Relaxed structures from a DFT study of Ti on Au's site at the coherent twin boundary on (111) in Au (Fm-3m)

They can include metastable forms and reference structures, such as a clean host or a free molecule. Learned potentials proposed many of the starting structures, and made any amorphous part.

A guest at one site (Au167Ti, net moment 1 μB), relaxed in r2SCAN:
168
Lattice="8.7494 -5.0515 0 0 10.1029 0 0 0 33.4003" pbc="T T T"
Au 5.834 -3.368 2.359
Au 1.457 -0.841 2.36
Au 4.374 -0.841 2.352
Au 7.291 -0.843 2.352
Au 0 1.682 2.36
Au 2.915 1.683 2.359
Au 5.834 1.684 2.352
Au 1.459 4.208 2.352
Au 4.375 4.211 2.352
Au 7.292 4.21 2.36
Au 0 6.736 2.359
Au 2.915 6.735 2.352
Au 2.93 -1.692 4.73
Au 5.837 -1.686 4.739
Au 4.371 0.84 4.739
Au 7.291 0.846 4.739
Au 0 3.383 4.73
Au 2.913 3.365 4.739
Au 5.819 3.36 4.73
Au 1.458 5.898 4.739
Au 4.379 5.891 4.739
Au 7.315 -4.223 4.773
Au 1.434 0.828 4.773
Au 0 8.447 4.773
Au 7.321 -2.564 7.128
Au 4.382 -2.53 7.128
Ti 0 0 7.128
Au 2.868 -0.006 7.128
Au 5.833 0 7.128
Au 1.429 2.487 7.128
Au 4.368 2.522 7.128
Au 7.31 2.57 7.128
Au 5.881 5.045 7.128
Au 0 5.059 7.128
Au 2.916 5.051 7.128
Au 1.44 7.622 7.128
Au 7.315 -4.223 9.483
Au 2.93 -1.692 9.527
Au 5.837 -1.686 9.518
Au 1.434 0.828 9.483
Au 4.371 0.84 9.518
Au 7.291 0.846 9.518
Au 0 3.383 9.527
Au 2.913 3.365 9.518
Au 5.819 3.36 9.527
Au 1.458 5.898 9.518
Au 4.379 5.891 9.518
Au 0 8.447 9.483
Au 5.834 -3.368 11.898
Au 1.457 -0.841 11.897
Au 4.374 -0.841 11.904
Au 7.291 -0.843 11.904
Au 0 1.682 11.897
Au 2.915 1.683 11.898
Au 5.834 1.684 11.904
Au 1.459 4.208 11.904
Au 4.375 4.211 11.904
Au 7.292 4.21 11.897
Au 0 6.736 11.898
Au 2.915 6.735 11.904
Au 4.372 -2.524 14.292
Au 7.29 -2.526 14.281
Au 0 0 14.28
Au 2.917 0.001 14.281
Au 5.833 0 14.287
Au 1.459 2.526 14.281
Au 4.378 2.527 14.292
Au 7.292 2.525 14.281
Au 0 5.048 14.292
Au 2.916 5.051 14.287
Au 5.832 5.053 14.281
Au 1.458 7.576 14.281
Au 7.292 -4.21 16.664
Au 2.913 -1.682 16.669
Au 5.834 -1.685 16.668
Au 1.457 0.841 16.664
Au 4.373 0.841 16.668
Au 7.291 0.843 16.668
Au 0 3.364 16.669
Au 2.915 3.367 16.668
Au 5.836 3.369 16.669
Au 1.458 5.895 16.668
Au 4.376 5.893 16.668
Au 0 8.42 16.664
Au 4.375 -0.843 19.05
Au 7.292 -0.841 19.05
Au 5.832 1.684 19.05
Au 1.457 4.21 19.05
Au 4.375 4.208 19.05
Au 2.917 6.736 19.05
Au 5.833 -3.368 19.052
Au 1.456 -0.841 19.052
Au 0 1.682 19.052
Au 2.916 1.684 19.052
Au 7.293 4.211 19.052
Au 0 6.736 19.052
Au 4.376 -2.527 21.436
Au 7.292 -2.524 21.433
Au 0 0 21.438
Au 2.917 -0.001 21.433
Au 5.833 0 21.431
Au 1.457 2.527 21.433
Au 4.373 2.525 21.436
Au 7.29 2.526 21.433
Au 0 5.053 21.436
Au 2.916 5.051 21.431
Au 5.832 5.05 21.433
Au 1.46 7.577 21.433
Au 7.29 -4.209 23.828
Au 2.916 -1.683 23.828
Au 5.835 -1.683 23.828
Au 1.459 0.842 23.828
Au 4.374 0.839 23.828
Au 7.289 0.843 23.828
Au 0 3.367 23.828
Au 2.914 3.369 23.828
Au 5.833 3.368 23.828
Au 1.46 5.895 23.828
Au 4.375 5.891 23.828
Au 0 8.418 23.828
Au 4.376 -2.527 26.221
Au 7.292 -2.524 26.224
Au 0 0 26.219
Au 2.917 -0.001 26.224
Au 5.833 0 26.225
Au 1.457 2.527 26.224
Au 4.373 2.525 26.221
Au 7.29 2.526 26.224
Au 0 5.053 26.221
Au 2.916 5.051 26.225
Au 5.832 5.05 26.224
Au 1.46 7.577 26.224
Au 5.833 -3.368 28.605
Au 1.456 -0.841 28.605
Au 4.375 -0.843 28.607
Au 7.292 -0.841 28.607
Au 0 1.682 28.605
Au 2.916 1.684 28.605
Au 5.832 1.684 28.607
Au 1.457 4.21 28.607
Au 4.375 4.208 28.607
Au 7.293 4.211 28.605
Au 0 6.736 28.605
Au 2.917 6.736 28.607
Au 7.292 -4.21 30.993
Au 2.913 -1.682 30.988
Au 5.834 -1.685 30.989
Au 1.457 0.841 30.993
Au 4.373 0.841 30.989
Au 7.291 0.843 30.989
Au 0 3.364 30.988
Au 2.915 3.367 30.989
Au 5.836 3.369 30.988
Au 1.458 5.895 30.989
Au 4.376 5.893 30.989
Au 0 8.42 30.993
Au 4.372 -2.524 33.365
Au 7.29 -2.526 33.375
Au 0 0 33.377
Au 2.917 0.001 33.375
Au 5.833 0 33.37
Au 1.459 2.526 33.375
Au 4.378 2.527 33.365
Au 7.292 2.525 33.375
Au 0 5.048 33.365
Au 2.916 5.051 33.37
Au 5.832 5.053 33.375
Au 1.458 7.576 33.375

A guest at one site (Au167Ti, net moment 1 μB), relaxed in r2SCAN:
168
Lattice="8.7494 -5.0515 0 0 10.1029 0 0 0 33.4003" pbc="T T T"
Au 4.393 -0.852 2.342
Au 1.458 4.231 2.342
Au 7.273 4.199 2.342
Au 1.458 -0.816 2.392
Au 7.299 -0.845 2.359
Au 0.023 1.671 2.392
Au 2.894 1.671 2.392
Au 5.826 1.679 2.359
Au 8.748 1.692 2.359
Au 4.367 4.206 2.359
Au 2.918 6.744 2.359
Au 5.84 6.73 2.359
Au 7.338 -4.21 4.735
Au 5.834 -1.684 4.735
Au 2.893 -1.644 4.735
Ti 1.458 0.842 4.737
Au 4.328 0.842 4.735
Au 7.291 0.842 4.733
Au 0.023 3.327 4.735
Au 2.893 3.327 4.735
Au 5.832 3.367 4.735
Au 1.458 5.895 4.735
Au 4.375 5.893 4.733
Au 0.023 8.459 4.735
Au 7.271 -2.514 7.143
Au 0.024 0.014 7.088
Au 2.892 0.014 7.088
Au 5.825 0.007 7.119
Au 8.748 -0.011 7.119
Au 1.458 2.498 7.088
Au 4.395 2.538 7.143
Au 7.301 2.53 7.119
Au 2.918 5.041 7.119
Au 5.841 5.058 7.119
Au 1.458 7.553 7.143
Au 4.365 7.581 7.119
Au 2.919 -1.681 9.519
Au 5.829 -1.681 9.52
Au 1.458 0.842 9.512
Au 4.374 0.839 9.519
Au 7.291 0.842 9.513
Au 0.003 3.369 9.519
Au 2.913 3.369 9.519
Au 5.837 3.37 9.52
Au 8.747 3.37 9.519
Au 1.458 5.889 9.52
Au 4.375 5.893 9.513
Au 7.292 5.89 9.519
Au 5.829 -3.364 11.902
Au 1.458 -0.842 11.898
Au 4.373 -0.841 11.904
Au 7.287 -0.84 11.902
Au 0 1.684 11.898
Au 2.917 1.684 11.898
Au 5.837 1.687 11.902
Au 1.458 4.207 11.904
Au 4.379 4.211 11.902
Au 7.293 4.211 11.904
Au 0.001 6.731 11.902
Au 2.915 6.731 11.902
Au 7.291 -2.526 14.282
Au 0.001 0 14.284
Au 2.916 0 14.284
Au 5.831 0.003 14.286
Au 8.748 -0.003 14.286
Au 1.458 2.525 14.284
Au 4.375 2.526 14.282
Au 7.294 2.526 14.286
Au 2.918 5.048 14.286
Au 5.835 5.054 14.286
Au 1.458 7.577 14.282
Au 4.371 7.578 14.286
Au 7.292 -4.209 16.67
Au 2.916 -1.683 16.67
Au 5.833 -1.684 16.665
Au 1.458 0.842 16.667
Au 4.374 0.842 16.67
Au 7.291 0.842 16.669
Au 0 3.367 16.67
Au 2.916 3.367 16.67
Au 5.833 3.367 16.665
Au 1.458 5.894 16.665
Au 4.375 5.893 16.669
Au 0.001 8.42 16.67
Au 5.833 -3.367 19.051
Au 1.458 -0.84 19.053
Au 4.375 -0.842 19.051
Au 7.29 -0.843 19.051
Au 0.001 1.683 19.053
Au 2.915 1.683 19.053
Au 5.833 1.685 19.051
Au 1.458 4.21 19.051
Au 4.375 4.209 19.051
Au 7.291 4.209 19.051
Au 0.001 6.735 19.051
Au 2.916 6.735 19.051
Au 7.292 -2.526 21.435
Au 2.918 -0.001 21.436
Au 5.833 0.001 21.435
Au 8.748 0 21.435
Au 1.458 2.527 21.436
Au 4.374 2.526 21.435
Au 7.292 2.525 21.435
Au 2.918 5.051 21.435
Au 5.833 5.053 21.435
Au 8.748 5.051 21.436
Au 1.458 7.578 21.435
Au 4.374 7.576 21.435
Au 2.918 -1.684 23.83
Au 5.834 -1.684 23.827
Au 1.458 0.842 23.825
Au 4.375 0.841 23.83
Au 7.291 0.842 23.833
Au 0 3.369 23.83
Au 2.916 3.369 23.83
Au 5.832 3.367 23.827
Au 8.748 3.367 23.83
Au 1.458 5.894 23.827
Au 4.375 5.893 23.833
Au 7.29 5.893 23.83
Au 4.376 -2.525 26.224
Au 7.292 -2.526 26.224
Au 0.002 0.001 26.223
Au 2.915 0.001 26.223
Au 5.833 -0.001 26.224
Au 1.458 2.524 26.223
Au 4.374 2.525 26.224
Au 7.29 2.526 26.224
Au 0.001 5.052 26.224
Au 2.915 5.052 26.224
Au 5.833 5.05 26.224
Au 1.458 7.578 26.224
Au 5.834 -3.368 28.606
Au 1.458 -0.841 28.611
Au 4.372 -0.84 28.605
Au 7.293 -0.843 28.606
Au 0.001 1.683 28.611
Au 2.916 1.683 28.611
Au 5.831 1.683 28.606
Au 1.458 4.206 28.605
Au 4.373 4.209 28.606
Au 7.294 4.211 28.605
Au 0 6.737 28.606
Au 2.916 6.737 28.606
Au 7.291 -4.209 30.994
Au 2.916 -1.684 30.994
Au 5.83 -1.682 30.983
Au 1.458 0.842 30.995
Au 4.374 0.843 30.994
Au 7.291 0.842 30.985
Au -0.001 3.367 30.994
Au 2.917 3.367 30.994
Au 5.836 3.369 30.983
Au 1.458 5.89 30.983
Au 4.375 5.893 30.985
Au 0.001 8.419 30.994
Au 7.292 -2.526 33.377
Au 0.002 0.001 33.38
Au 2.915 0.001 33.38
Au 5.834 0.001 33.369
Au 8.748 0.001 33.369
Au 1.458 2.524 33.38
Au 4.374 2.526 33.377
Au 7.292 2.524 33.369
Au 2.918 5.052 33.369
Au 5.832 5.053 33.369
Au 1.458 7.578 33.377
Au 4.374 7.575 33.369

A guest at one site (Au167Ti, net moment 1 μB), relaxed in r2SCAN:
168
Lattice="8.7494 -5.0515 0 0 10.1029 0 0 0 33.4003" pbc="T T T"
Au 2.916 0.026 0.009
Au 1.481 2.513 0.009
Au 4.352 2.513 0.009
Au 5.833 -3.368 2.352
Au 1.481 -0.802 2.352
Au 4.352 -0.802 2.352
Au 7.291 -0.842 2.352
Au 0.046 1.684 2.352
Ti 2.916 1.684 2.353
Au 5.787 1.684 2.352
Au 1.481 4.17 2.352
Au 4.352 4.17 2.352
Au 7.291 4.209 2.352
Au 0 6.735 2.352
Au 2.916 6.735 2.352
Au 7.297 -4.204 4.727
Au 5.826 -1.681 4.727
Au 8.732 -1.674 4.745
Au 7.285 0.847 4.727
Au 1.48 0.855 4.695
Au 4.353 0.855 4.695
Au 2.916 3.342 4.695
Au 5.851 3.378 4.745
Au 1.457 5.886 4.727
Au 4.376 5.886 4.727
Au 0.007 8.422 4.727
Au 2.916 8.399 4.745
Au 4.376 -2.525 7.129
Au 7.291 -2.527 7.129
Au -0.001 0 7.119
Au 2.916 0.004 7.117
Au 5.833 0 7.119
Au 1.461 2.524 7.117
Au 4.372 2.524 7.117
Au 7.292 2.524 7.129
Au 0.001 5.053 7.129
Au 2.916 5.052 7.119
Au 5.832 5.053 7.129
Au 1.457 7.578 7.129
Au 2.916 -1.684 9.518
Au 5.834 -1.685 9.522
Au 1.458 0.842 9.514
Au 4.375 0.842 9.514
Au 7.293 0.842 9.522
Au 0 3.368 9.518
Au 2.916 3.368 9.514
Au 5.833 3.368 9.518
Au 8.748 3.366 9.522
Au 1.458 5.895 9.522
Au 4.375 5.895 9.522
Au 7.29 5.893 9.522
Au 5.833 -3.368 11.91
Au 1.459 -0.841 11.9
Au 4.374 -0.841 11.9
Au 7.291 -0.842 11.902
Au 0.001 1.684 11.9
Au 2.916 1.684 11.899
Au 5.832 1.684 11.9
Au 1.459 4.209 11.9
Au 4.374 4.209 11.9
Au 7.291 4.21 11.902
Au 0 6.735 11.91
Au 2.916 6.735 11.902
Au 4.374 -2.524 14.286
Au 7.293 -2.526 14.286
Au 0.001 0.001 14.285
Au 2.916 0.001 14.285
Au 5.832 0.001 14.285
Au 1.459 2.525 14.285
Au 4.374 2.525 14.285
Au 7.289 2.526 14.286
Au 0.001 5.05 14.286
Au 5.832 5.05 14.286
Au 2.916 5.05 14.285
Au 1.459 7.579 14.286
Au 7.292 -4.209 16.668
Au 5.833 -1.684 16.668
Au 8.748 -1.683 16.671
Au 1.459 0.842 16.669
Au 4.374 0.842 16.669
Au 7.291 0.842 16.668
Au 2.916 3.367 16.669
Au 5.834 3.368 16.671
Au 1.458 5.893 16.668
Au 4.375 5.893 16.668
Au 0 8.419 16.668
Au 2.916 8.418 16.671
Au 5.833 -3.368 19.052
Au 1.457 -0.842 19.053
Au 4.375 -0.842 19.053
Au 7.291 -0.842 19.053
Au 0 1.683 19.053
Au 2.916 1.684 19.052
Au 5.833 1.683 19.053
Au 1.458 4.21 19.053
Au 4.374 4.21 19.053
Au 7.291 4.209 19.053
Au 0 6.735 19.052
Au 2.916 6.735 19.053
Au 4.375 -2.525 21.437
Au 7.291 -2.526 21.437
Au 0 0 21.436
Au 2.916 0.001 21.434
Au 5.833 0 21.436
Au 1.459 2.525 21.434
Au 4.374 2.525 21.434
Au 7.291 2.525 21.437
Au 0 5.051 21.437
Au 2.916 5.052 21.436
Au 5.833 5.051 21.437
Au 1.458 7.578 21.437
Au 7.291 -4.211 23.831
Au 2.916 -1.683 23.83
Au 5.834 -1.683 23.831
Au 1.46 0.843 23.829
Au 4.373 0.843 23.829
Au 7.291 0.841 23.831
Au 0 3.367 23.83
Au 2.916 3.365 23.829
Au 5.832 3.367 23.83
Au 1.459 5.894 23.831
Au 4.374 5.894 23.831
Au -0.001 8.42 23.831
Au 4.375 -2.524 26.224
Au 7.293 -2.527 26.224
Au 0.003 0.002 26.223
Au 2.916 0.001 26.229
Au 5.83 0.002 26.223
Au 1.459 2.525 26.229
Au 4.374 2.525 26.229
Au 7.29 2.525 26.224
Au 2.916 5.048 26.223
Au 0.001 5.051 26.224
Au 5.831 5.051 26.224
Au 1.458 7.579 26.224
Au 5.833 -3.368 28.603
Au 1.459 -0.842 28.612
Au 4.374 -0.842 28.612
Au 7.288 -0.84 28.6
Au 0 1.685 28.612
Au 2.916 1.684 28.612
Au 5.832 1.685 28.612
Au 1.458 4.209 28.612
Au 4.375 4.209 28.612
Au 7.294 4.211 28.6
Au 0 6.735 28.603
Au 2.916 6.732 28.6
Au 7.29 -4.208 30.986
Au 2.916 -1.684 30.995
Au 5.833 -1.686 30.986
Au 1.46 0.843 30.998
Au 4.373 0.843 30.998
Au 7.293 0.843 30.986
Au 0 3.368 30.995
Au 2.916 3.365 30.998
Au 5.833 3.368 30.995
Au 1.457 5.894 30.986
Au 4.376 5.894 30.986
Au 0 8.417 30.986
Au 4.376 -2.518 33.376
Au 7.297 -2.531 33.376
Au 5.851 -0.011 33.359
Au 7.285 2.52 33.376
Au 0.008 5.049 33.376
Au 5.825 5.049 33.376
Au 8.731 5.041 33.359
Au 2.916 5.073 33.359
Au 1.457 7.585 33.376

A guest at one site (Au167Ti, net moment 1 μB), relaxed in r2SCAN:
168
Lattice="8.7494 -5.0515 0 0 10.1029 0 0 0 33.4003" pbc="T T T"
Au 1.436 -0.829 2.312
Au 4.369 -0.837 2.345
Au 7.29 -0.85 2.345
Au 0 1.658 2.312
Au 5.84 1.686 2.345
Au 1.46 4.202 2.345
Au 4.381 4.215 2.345
Au 7.313 4.222 2.312
Au 2.909 6.738 2.345
Au 5.815 -3.357 2.362
Au 2.935 1.694 2.362
Au 0 6.714 2.362
Au 7.293 -4.211 4.723
Au 2.916 -1.684 4.726
Au 5.834 -1.682 4.735
Au 1.456 0.841 4.723
Au 4.376 0.84 4.735
Au 7.289 0.842 4.735
Au 0 3.368 4.726
Au 2.916 3.37 4.735
Au 5.833 3.368 4.726
Au 1.46 5.893 4.735
Au 4.373 5.892 4.735
Au 0 8.421 4.723
Au 4.38 -2.529 7.132
Au 7.293 -2.525 7.12
Au 0 0 7.12
Au 2.916 -0.002 7.12
Au 5.833 0 7.131
Au 1.456 2.527 7.12
Au 4.37 2.523 7.132
Au 7.289 2.527 7.12
Au 5.833 5.049 7.12
Au 0 5.057 7.132
Au 2.916 5.051 7.131
Au 1.46 7.579 7.12
Au 7.292 -4.21 9.515
Au 2.916 -1.684 9.516
Au 5.836 -1.685 9.522
Au 1.457 0.841 9.515
Au 4.372 0.84 9.522
Au 7.29 0.845 9.522
Au 0 3.368 9.516
Au 2.913 3.367 9.522
Au 5.833 3.368 9.516
Au 1.459 5.897 9.522
Au 4.377 5.891 9.522
Au 0 8.42 9.515
Au 5.834 -3.368 11.903
Au 1.457 -0.841 11.902
Au 4.374 -0.844 11.902
Au 7.293 -0.842 11.902
Au 0 1.683 11.902
Au 2.916 1.683 11.903
Au 5.832 1.686 11.902
Au 1.456 4.21 11.902
Au 4.376 4.208 11.902
Au 7.292 4.21 11.902
Au 0 6.736 11.903
Au 2.918 6.737 11.902
Au 4.375 -2.526 14.29
Au 7.291 -2.525 14.286
Au 0 0 14.288
Au 2.917 0 14.286
Au 5.833 0 14.282
Au 1.458 2.526 14.286
Au 4.374 2.525 14.29
Au 7.291 2.525 14.286
Au 0 5.052 14.29
Au 2.916 5.051 14.282
Au 5.832 5.051 14.286
Au 1.459 7.577 14.286
Au 7.291 -4.209 16.669
Au 2.916 -1.683 16.67
Au 5.834 -1.683 16.67
Au 1.459 0.842 16.669
Au 4.375 0.84 16.67
Au 7.289 0.842 16.67
Au 0 3.367 16.67
Au 2.915 3.369 16.67
Au 5.834 3.368 16.67
Au 1.46 5.894 16.67
Au 4.374 5.892 16.67
Au 0 8.419 16.669
Au 5.831 -3.366 19.052
Au 1.457 -0.841 19.053
Au 4.374 -0.842 19.054
Au 7.292 -0.842 19.054
Au 0 1.682 19.053
Au 2.919 1.685 19.052
Au 5.833 1.684 19.054
Au 1.458 4.209 19.054
Au 4.375 4.209 19.054
Au 7.292 4.21 19.053
Au 0 6.733 19.052
Au 2.916 6.736 19.054
Au 4.374 -2.526 21.438
Au 7.291 -2.527 21.435
Au 0 0 21.44
Au 2.915 0.001 21.435
Au 5.833 0 21.437
Au 1.458 2.524 21.435
Au 4.375 2.526 21.438
Au 7.293 2.526 21.435
Au 0 5.051 21.438
Au 2.916 5.051 21.437
Au 5.834 5.052 21.435
Au 1.457 7.578 21.435
Au 7.292 -4.21 23.835
Au 2.913 -1.682 23.83
Au 5.833 -1.685 23.831
Au 1.458 0.842 23.835
Au 4.374 0.842 23.831
Au 7.292 0.843 23.831
Au 0 3.364 23.83
Au 2.916 3.367 23.831
Au 5.836 3.369 23.83
Au 1.458 5.894 23.831
Au 4.376 5.894 23.831
Au 0 8.42 23.835
Au 4.372 -2.524 26.219
Au 7.29 -2.527 26.23
Au 0 0 26.23
Au 2.916 0.001 26.23
Au 5.833 0 26.221
Au 1.459 2.525 26.23
Au 4.378 2.528 26.219
Au 7.292 2.525 26.23
Au 0 5.048 26.219
Au 2.916 5.051 26.221
Au 5.833 5.053 26.23
Au 1.457 7.577 26.23
Au 5.833 -3.368 28.612
Au 1.456 -0.841 28.616
Au 4.376 -0.841 28.604
Au 7.289 -0.841 28.604
Au 0 1.682 28.616
Au 2.916 1.684 28.612
Au 5.833 1.682 28.604
Au 1.46 4.21 28.604
Au 4.373 4.211 28.604
Au 7.293 4.211 28.616
Au 0 6.735 28.612
Au 2.916 6.734 28.604
Au 7.314 -4.223 31.027
Au 2.935 -1.694 30.977
Au 5.841 -1.687 30.994
Au 1.436 0.829 31.027
Au 4.368 0.837 30.994
Au 7.29 0.85 30.994
Au 0 3.389 30.977
Au 2.909 3.365 30.994
Au 5.815 3.357 30.977
Au 1.46 5.901 30.994
Au 4.381 5.888 30.994
Au 0 8.445 31.027
Au 7.314 -2.566 33.37
Au 4.375 -2.526 33.37
Ti 0 0 33.37
Au 2.87 0 33.37
Au 5.833 0 33.369
Au 1.435 2.486 33.37
Au 4.375 2.526 33.37
Au 7.314 2.566 33.37
Au 0 5.052 33.37
Au 2.916 5.051 33.369
Au 5.879 5.051 33.37
Au 1.435 7.617 33.37
